Relaxed structures from a DFT study of the midpoint of the slip by 1/6[11-2] on (111) in a random fcc Au0.917Ni0.083 alloy

They can include metastable forms and reference structures, such as a clean host or a free molecule. Learned potentials proposed many of the starting structures, and made any amorphous part.

The alloy (Au66Ni6), relaxed in r2SCAN with the slip held at 50% of its length:
72
Lattice="8.6567 -4.998 0 0 9.9959 0 -0.7214 0.4165 14.2301" pbc="T T T"
Au 6.567 -3.759 1.197
Au 7.907 -1.256 1.205
Au 3.614 1.282 1.334
Au 2.13 3.797 1.33
Au 5.12 3.785 1.259
Au 3.596 6.263 1.277
Au 2.117 8.77 1.296
Au 5.067 -1.226 1.363
Au 0.718 1.224 1.364
Au 6.544 1.345 1.438
Ni 7.949 3.741 1.375
Au 0.633 6.357 1.37
Au 6.557 4.49 3.584
Au 0.659 9.461 3.634
Au 5.092 -2.931 3.67
Au 7.913 -2.886 3.666
Au 3.611 -0.424 3.701
Au 2.121 2.097 3.706
Au 5.049 2.086 3.704
Ni 7.941 2.078 3.699
Au 3.611 4.578 3.662
Au 0.651 4.696 3.73
Au 2.175 7.072 3.683
Au 6.557 -0.311 3.776
Au 2.112 0.386 6.015
Ni 7.941 0.419 6.034
Au 6.561 2.787 5.964
Au 5.083 5.361 5.999
Au 7.919 5.401 6.012
Au 0.669 7.789 5.975
Au 3.642 -2.092 6.081
Au 6.496 -2.017 6.097
Au 5.06 0.366 6.111
Au 3.593 2.886 6.065
Au 0.662 2.987 6.053
Au 2.148 5.391 6.068
Au 6.478 -3.692 8.396
Ni 5.051 -1.254 8.416
Au 7.902 -1.224 8.427
Au 0.705 1.24 8.393
Au 3.621 1.193 8.411
Au 6.48 1.176 8.357
Au 5.064 3.729 8.378
Au 7.936 3.729 8.373
Au 0.685 6.192 8.378
Au 3.655 6.292 8.391
Au 2.196 8.719 8.378
Au 2.128 3.752 8.457
Au 5.076 -2.862 10.725
Au 3.631 -0.429 10.706
Au 7.951 2.016 10.742
Ni 0.702 4.572 10.732
Au 3.566 4.585 10.733
Au 2.121 7.02 10.737
Au 7.935 -2.865 10.826
Au 0.719 -0.412 10.764
Au 6.511 -0.448 10.751
Au 2.119 2.135 10.772
Au 5.072 2.081 10.785
Au 6.515 4.564 10.755
Au 7.959 0.384 13.049
Au 5.05 5.48 13.042
Au 3.695 -2.054 13.107
Ni 6.488 -2.064 13.069
Au 2.185 0.43 13.104
Au 0.639 2.941 13.126
Au 3.62 2.904 13.117
Au 2.13 5.386 13.057
Au 0.736 7.924 13.118
Au 7.867 -4.54 13.224
Au 5.143 0.38 13.166
Au 6.526 2.962 13.245

The alloy (Au66Ni6), relaxed in r2SCAN with the slip held at 50% of its length:
72
Lattice="8.6567 -4.998 0 0 9.9959 0 0 -0.833 14.224" pbc="T T T"
Au 7.24 -4.159 1.186
Au 5.829 -1.671 1.213
Au 2.884 -1.644 1.203
Au 8.63 -1.65 1.211
Au 1.424 0.767 1.231
Au 4.36 0.851 1.241
Au 5.807 3.39 1.208
Au 4.294 5.84 1.233
Ni 0 8.376 1.176
Au 2.839 3.339 1.25
Au 7.289 0.957 1.371
Au 1.367 5.931 1.364
Au 1.376 8.232 3.541
Au 7.282 3.226 3.555
Au 8.642 -4.171 3.657
Au 4.339 -1.669 3.652
Au 7.273 -1.551 3.734
Au 2.846 0.847 3.666
Au 5.765 0.822 3.7
Au 4.329 3.328 3.655
Au 1.375 3.466 3.722
Au 2.899 5.837 3.699
Au 5.811 5.835 3.661
Ni 0 5.804 3.755
Au 2.835 -0.873 5.983
Au 7.27 1.545 5.97
Au 1.388 1.731 6.032
Au 5.801 4.111 5.992
Au 8.644 4.135 5.995
Ni 0.003 4.176 6.017
Au 1.39 6.56 5.973
Au 7.228 -3.269 6.074
Au 5.79 -0.89 6.089
Au 4.301 1.634 6.056
Au 2.861 4.148 6.07
Au 4.374 6.655 6.077
Ni 5.783 -2.508 8.405
Au 8.63 -2.47 8.405
Au 4.343 -0.062 8.386
Au 7.199 -0.077 8.35
Au 1.431 -0.012 8.368
Au 5.773 2.481 8.371
Au 8.652 2.477 8.372
Au 1.405 4.948 8.382
Au 4.376 5.044 8.397
Au 7.198 5.06 8.378
Au 2.917 7.466 8.365
Au 2.85 2.51 8.453
Au 4.358 -1.688 10.675
Au 7.24 -1.701 10.74
Au 2.849 0.884 10.746
Ni 1.428 3.331 10.736
Au 4.277 3.349 10.75
Au 7.219 3.325 10.725
Au 0.018 5.754 10.748
Au 2.834 5.773 10.749
Au 5.807 5.88 10.731
Au 1.445 8.318 10.74
Au 5.78 0.833 10.761
Au 0.007 0.891 10.788
Ni 7.224 -3.322 13.087
Au 5.845 -0.875 13.115
Au 8.65 -0.892 13.072
Au 2.924 -0.811 13.06
Au 1.385 1.695 13.075
Au 4.346 1.687 13.112
Au 2.826 4.167 13.081
Au 5.793 4.247 13.064
Au 8.641 4.193 13.114
Au 4.389 6.681 13.075
Au 7.254 1.675 13.152
Au 1.417 6.685 13.164

The alloy (Au66Ni6), relaxed in r2SCAN with the slip held at 50% of its length:
72
Lattice="8.6567 -4.998 0 0 9.9959 0 0.7214 0.4165 14.236" pbc="T T T"
Au 5.822 -1.664 1.164
Au 8.634 -1.657 1.167
Au 1.43 0.784 1.225
Au 4.362 0.858 1.231
Ni 8.671 3.344 1.213
Au 2.835 3.356 1.243
Au 5.801 3.382 1.193
Au 4.294 5.839 1.2
Au 7.243 5.836 1.164
Au 2.873 8.348 1.194
Au 7.281 0.97 1.295
Au 1.373 5.924 1.282
Au 7.284 4.08 3.473
Au 1.375 9.049 3.52
Au 8.651 -3.307 3.584
Au 4.33 -0.842 3.575
Au 7.247 -0.762 3.578
Au 2.855 1.673 3.594
Au 5.82 1.669 3.641
Ni 8.682 1.663 3.556
Au 4.336 4.158 3.592
Au 2.858 6.66 3.602
Au 5.787 6.665 3.555
Au 1.37 4.297 3.688
Au 7.98 2.759 5.869
Au 6.513 5.354 5.949
Au 5.092 -2.095 6.046
Au 0.714 0.388 5.986
Au 3.586 0.399 6.005
Au 2.116 2.967 6.037
Ni 0.705 5.429 6.014
Au 3.545 5.399 6.034
Au 2.12 7.839 6.023
Au 7.954 -2.025 6.051
Au 6.535 0.352 6.069
Au 5.027 2.899 6.051
Au 7.927 1.191 8.331
Au 7.912 -3.688 8.363
Au 3.65 -1.283 8.371
Ni 6.502 -1.258 8.398
Au 2.15 1.233 8.382
Au 5.076 1.189 8.383
Au 6.501 3.738 8.352
Au 0.683 3.774 8.398
Au 3.572 3.756 8.448
Au 2.129 6.188 8.385
Au 5.093 6.286 8.37
Au 0.703 8.728 8.362
Au 6.523 -2.869 10.715
Au 7.957 -0.451 10.725
Au 2.167 -0.43 10.742
Au 5.08 -0.435 10.677
Au 3.575 2.133 10.748
Ni 2.146 4.573 10.729
Au 5.001 4.597 10.742
Au 7.943 4.578 10.723
Au 0.739 7.006 10.74
Au 3.558 7.019 10.744
Au 0.724 2.14 10.785
Au 6.505 2.089 10.75
Au 0.712 5.348 13.048
Au 5.102 -2.069 13.066
Ni 7.939 -2.082 13.078
Au 0.711 0.448 13.12
Au 3.645 0.438 13.068
Au 6.561 0.38 13.098
Au 2.114 2.938 13.068
Au 5.072 2.937 13.113
Au 7.98 2.94 13.145
Au 3.547 5.409 13.069
Au 6.516 5.499 13.055
Au 2.137 7.943 13.155

The alloy (Au66Ni6), relaxed in r2SCAN with the slip held at 50% of its length:
72
Lattice="8.6567 -4.998 0 0 9.9959 0 -0.7214 0.4165 14.2295" pbc="T T T"
Au 7.241 -4.164 1.159
Au 5.832 -1.663 1.183
Au 2.886 -1.646 1.182
Au 1.425 0.781 1.192
Au 4.357 0.844 1.204
Au -0.027 3.349 1.161
Au 2.832 3.361 1.225
Au 5.806 3.377 1.187
Au 4.301 5.84 1.199
Ni -0.003 8.342 1.212
Au 7.281 0.955 1.293
Au 1.373 5.95 1.292
Au -0.001 1.682 3.536
Au 7.272 4.062 3.485
Au 1.379 9.041 3.471
Au 5.801 -3.337 3.561
Au 4.357 -0.847 3.577
Au 7.267 -0.71 3.64
Au 2.847 1.664 3.552
Au 5.766 1.661 3.587
Au 4.319 4.162 3.574
Au 1.375 4.289 3.635
Ni -0.009 6.669 3.563
Au 2.909 6.666 3.596
Au 1.371 7.384 5.838
Au 7.25 -2.462 5.9
Au 2.838 -0.018 5.87
Au 7.274 2.337 5.871
Au 4.326 2.483 5.937
Au 1.402 2.575 5.939
Ni -0.003 4.995 5.894
Au 5.805 4.958 5.912
Au -0.007 9.962 5.88
Au 4.342 -2.479 6.041
Au 2.852 4.997 6.008
Au 5.78 -0.07 6.064
Au 6.476 -3.664 8.341
Au 7.903 -1.203 8.312
Au 0.716 1.21 8.332
Au 3.635 1.166 8.333
Au 7.924 3.724 8.324
Au 0.702 6.184 8.297
Au 2.224 8.687 8.295
Ni 5.079 -1.263 8.426
Au 6.451 1.227 8.4
Au 2.109 3.744 8.437
Au 5.026 3.755 8.37
Au 3.655 6.287 8.42
Au 3.632 -0.442 10.646
Au 5.096 -2.866 10.736
Au 7.952 -2.853 10.744
Au 6.534 -0.458 10.719
Au 7.962 2.013 10.722
Au 2.13 2.121 10.724
Ni 0.699 4.585 10.71
Au 6.501 4.579 10.708
Au 2.103 7.027 10.725
Au 0.723 9.565 10.705
Au 5.045 2.087 10.765
Au 3.54 4.593 10.752
Au 2.201 0.432 13.038
Au 7.932 0.359 13.04
Au 0.668 2.942 13.044
Au 7.921 -4.549 13.093
Au 3.661 -2.068 13.06
Ni 6.506 -2.082 13.079
Au 5.124 0.365 13.088
Au 3.62 2.933 13.108
Au 6.537 2.936 13.135
Au 2.102 5.421 13.066
Au 5.073 5.492 13.052
Au 0.692 7.95 13.143

The alloy (Au66Ni6), relaxed in r2SCAN with the slip held at 50% of its length:
72
Lattice="8.6567 -4.998 0 0 9.9959 0 0 -0.833 14.2311" pbc="T T T"
Au 7.254 -4.164 1.167
Au 5.831 -1.665 1.169
Au 2.875 -1.641 1.155
Au 8.632 -1.648 1.16
Au 1.43 0.785 1.189
Au 4.349 0.845 1.185
Au 2.836 3.363 1.218
Au 5.808 3.372 1.183
Au 4.303 5.844 1.192
Ni -0.001 8.34 1.198
Au 7.278 0.947 1.285
Au 1.367 5.95 1.269
Au 1.378 -0.951 3.461
Au 4.343 -0.843 3.54
Ni 8.644 1.668 3.55
Au 7.278 4.061 3.476
Au 5.82 -3.334 3.556
Au 8.655 -3.308 3.553
Au 7.27 -0.725 3.633
Au 2.845 1.671 3.555
Au 5.76 1.662 3.572
Au 4.325 4.158 3.564
Au 1.372 4.29 3.622
Au 2.903 6.663 3.559
Au 7.262 2.367 5.842
Au 1.372 7.377 5.804
Au 8.641 -5.008 5.876
Au 4.372 -2.519 5.941
Au 2.833 -0.03 5.855
Ni 8.653 0.007 5.892
Au 1.401 2.58 5.934
Au 5.806 4.943 5.893
Au 7.238 -2.423 5.972
Au 5.779 -0.054 5.976
Au 4.304 2.459 5.965
Au 2.885 4.971 5.959
Au 2.881 -1.69 8.195
Au 7.216 0.745 8.243
Au 8.627 3.337 8.235
Au 1.405 5.82 8.201
Au 7.184 -4.085 8.287
Ni 5.796 -1.685 8.251
Au 4.362 0.715 8.308
Au 1.425 0.824 8.257
Au 5.765 3.311 8.281
Au 0.008 3.354 8.33
Au 4.373 5.897 8.309
Au 2.856 3.315 8.416
Au 4.349 -1.659 10.556
Au 7.201 -1.697 10.672
Au 5.789 0.827 10.734
Au 2.833 0.942 10.687
Ni 1.42 3.328 10.747
Au 7.241 3.301 10.71
Au 0.034 5.731 10.695
Au 2.835 5.755 10.689
Au 1.45 8.323 10.675
Au 8.646 -4.09 10.751
Au 4.314 3.346 10.76
Au 5.805 5.845 10.765
Au 8.639 -0.902 13.024
Au 2.927 -0.808 12.995
Au 1.395 1.69 13.046
Au 4.369 6.691 13.042
Ni 7.224 -3.331 13.09
Au 5.836 -0.889 13.07
Au 4.349 1.682 13.096
Au 7.263 1.678 13.131
Au 2.823 4.177 13.061
Au 5.803 4.243 13.078
Au 8.651 4.197 13.09
Au 1.415 6.701 13.113

The alloy (Au66Ni6), relaxed in r2SCAN with the slip held at 50% of its length:
72
Lattice="8.6567 -4.998 0 0 9.9959 0 0.7214 0.4165 14.2306" pbc="T T T"
Au 8.639 -1.645 1.109
Au 5.831 -1.655 1.184
Au 1.426 0.795 1.185
Au 4.34 0.858 1.184
Au 2.826 3.348 1.188
Ni 8.659 3.327 1.207
Au 5.809 3.372 1.151
Au 4.316 5.846 1.191
Au 7.242 5.832 1.162
Au 2.875 8.353 1.156
Au 7.287 0.95 1.267
Au 1.37 5.939 1.26
Au 8.649 -3.304 3.54
Au 4.339 -0.838 3.541
Au 2.841 1.669 3.546
Ni 8.656 1.663 3.55
Au 7.276 4.06 3.459
Au 4.324 4.156 3.537
Au 1.377 9.046 3.464
Au 7.279 -0.724 3.621
Au 5.771 1.661 3.554
Au 1.375 4.28 3.604
Au 2.894 6.667 3.559
Au 5.813 6.668 3.559
Au 7.277 2.363 5.825
Au 1.382 7.38 5.831
Au 2.83 -0.034 5.86
Ni 8.657 0.003 5.895
Au 4.312 2.464 5.916
Au 1.387 2.569 5.919
Au 5.806 4.943 5.865
Au 2.867 4.982 5.93
Au 8.642 4.982 5.868
Au 4.365 7.494 5.947
Au 7.228 -2.43 5.967
Au 5.79 -0.055 5.957
Au 7.198 0.745 8.227
Au 4.35 0.763 8.246
Au 5.781 3.315 8.241
Au 8.65 3.325 8.229
Au 1.402 5.784 8.235
Au 2.909 8.3 8.24
Ni 5.785 -1.674 8.267
Au 8.62 -1.644 8.323
Au 1.421 0.827 8.254
Au 2.859 3.345 8.304
Au 4.37 5.873 8.253
Au 7.21 5.893 8.264
Au 4.372 -0.881 10.549
Au 8.642 1.635 10.582
Au 2.884 1.674 10.58
Au 5.771 1.66 10.64
Ni 1.429 4.161 10.559
Au 4.245 4.172 10.636
Au 7.204 4.179 10.617
Au 2.801 6.583 10.636
Au 5.782 6.704 10.557
Au 1.445 9.155 10.637
Au 7.287 -0.857 10.712
Au 8.712 -3.237 10.778
Au 2.046 2.915 12.925
Au 0.697 5.323 12.927
Au 5.139 -2.043 13.031
Au 3.638 0.44 13.001
Au 6.541 5.52 13.013
Ni 7.932 -2.073 13.112
Au 0.723 0.388 13.127
Au 6.552 0.414 13.102
Au 7.979 2.922 13.088
Au 5.051 2.963 13.058
Au 3.586 5.441 13.093
Au 2.152 7.918 13.108
